Relaxed surfaces of RhTe2 (Pa-3)

Miller indices refer to the conventional cell with roughly a = 6.5 Å. A slab's termination, or an adsorbate's site, needn't be the most stable one. Unless it was free, the lattice is the bulk crystal's, which may come from another functional.

A (100) slab (8 Rh and 16 Te atoms), relaxed in RPBE:
24
Lattice="6.5781 0 0 0 6.5781 0 0 0 25.9281" pbc="T T F"
Te 2.34 2.288 7.161
Te 0.949 5.577 7.161
Rh 0.068 3.256 8.198
Rh 3.221 6.545 8.198
Te 5.758 0.78 8.716
Te 4.109 4.069 8.716
Te 2.434 0.927 10.503
Te 0.855 4.216 10.503
Rh 0.009 0.086 11.332
Rh 3.28 3.375 11.332
Te 5.739 2.529 12.157
Te 4.128 5.818 12.157
Te 2.45 2.529 13.771
Te 0.839 5.818 13.771
Rh 3.298 0.086 14.596
Rh 6.569 3.375 14.596
Te 5.723 0.927 15.426
Te 4.144 4.216 15.426
Te 2.469 0.78 17.212
Te 0.82 4.069 17.212
Rh 3.357 3.256 17.731
Rh 6.51 6.545 17.731
Te 5.629 2.288 18.767
Te 4.238 5.577 18.767

A (100) slab with H added as an adsorbate (1 H, 8 Rh and 16 Te atoms), relaxed in RPBE with the first 16 atoms held:
25
Lattice="6.5781 0 0 0 6.5781 0 0 0 25.9281" pbc="T T F"
Te 2.34 2.288 5.911
Te 0.949 5.577 5.911
Rh 0.068 3.256 6.948
Rh 3.221 6.545 6.948
Te 5.758 0.78 7.466
Te 4.109 4.069 7.466
Te 2.434 0.927 9.253
Te 0.855 4.216 9.253
Rh 0.009 0.086 10.082
Rh 3.28 3.375 10.082
Te 5.739 2.529 10.907
Te 4.128 5.818 10.907
Te 2.45 2.529 12.521
Te 0.839 5.818 12.521
Rh 3.298 0.086 13.346
Rh 6.569 3.375 13.346
Te 5.722 0.921 14.151
Te 4.148 4.229 14.17
Te 2.496 0.822 15.943
Te 0.831 4.084 15.947
Rh 3.378 3.296 16.494
Rh 6.553 0.003 16.573
Te 4.199 5.632 17.515
Te 5.656 2.354 17.564
H 0.491 6.247 18.034

A (100) slab with OH added as an adsorbate (1 H, 1 O, 8 Rh and 16 Te atoms), relaxed in RPBE with the first 16 atoms held:
26
Lattice="6.5781 0 0 0 6.5781 0 0 0 25.9281" pbc="T T F"
Te 2.34 2.288 5.911
Te 0.949 5.577 5.911
Rh 0.068 3.256 6.948
Rh 3.221 6.545 6.948
Te 5.758 0.78 7.466
Te 4.109 4.069 7.466
Te 2.434 0.927 9.253
Te 0.855 4.216 9.253
Rh 0.009 0.086 10.082
Rh 3.28 3.375 10.082
Te 5.739 2.529 10.907
Te 4.128 5.818 10.907
Te 2.45 2.529 12.521
Te 0.839 5.818 12.521
Rh 3.298 0.086 13.346
Rh 6.569 3.375 13.346
Te 5.721 0.945 14.161
Te 4.142 4.198 14.194
Te 2.479 0.807 15.894
Te 0.814 4.132 15.898
Rh 6.523 0.028 16.474
Rh 3.359 3.33 16.542
Te 5.747 2.379 17.502
Te 4.25 5.682 17.509
O 2.72 2.687 18.427
H 2.684 3.458 19.021

A (100) slab with OH added as an adsorbate (1 H, 1 O, 8 Rh and 16 Te atoms), relaxed in RPBE with the first 16 atoms held:
26
Lattice="6.5781 0 0 0 6.5781 0 0 0 25.9281" pbc="T T F"
Te 2.34 2.288 5.911
Te 0.949 5.577 5.911
Rh 0.068 3.256 6.948
Rh 3.221 6.545 6.948
Te 5.758 0.78 7.466
Te 4.109 4.069 7.466
Te 2.434 0.927 9.253
Te 0.855 4.216 9.253
Rh 0.009 0.086 10.082
Rh 3.28 3.375 10.082
Te 5.739 2.529 10.907
Te 4.128 5.818 10.907
Te 2.45 2.529 12.521
Te 0.839 5.818 12.521
Rh 3.298 0.086 13.346
Rh 6.569 3.375 13.346
Te 5.708 0.928 14.177
Te 4.146 4.221 14.205
Te 2.445 0.748 15.889
Te 0.823 4.048 15.963
Rh 6.478 6.525 16.428
Rh 3.352 3.238 16.482
Te 5.603 2.207 17.438
Te 4.276 5.512 17.702
O 5.679 4.775 19.113
H 5.171 4.596 19.925
